Relaxed structures from a DFT study of gaseous TaO2; name: tantalum dioxide

They can include metastable forms and fragments. An ion may have rearranged or come apart. Learned potentials proposed many of the starting structures.

The neutral form of TaO2 (2 O and 1 Ta atoms, doublet), relaxed in ωB97X-D3(BJ):
3
pbc="F F F"
Ta -0.423 0.393 -0.367
O -0.558 -1.301 -0.113
O 0.981 0.908 0.48

The cation of TaO2 (2 O and 1 Ta atoms, charge +1, singlet), relaxed in ωB97X-D3(BJ):
3
pbc="F F F"
Ta -0.414 0.412 -0.369
O -0.588 -1.24 -0.076
O 1.002 0.828 0.445

The anion of TaO2 (2 O and 1 Ta atoms, charge -1, singlet), relaxed in ωB97X-D3(BJ):
3
pbc="F F F"
Ta -0.405 0.396 -0.359
O -0.619 -1.325 -0.134
O 1.025 0.929 0.493
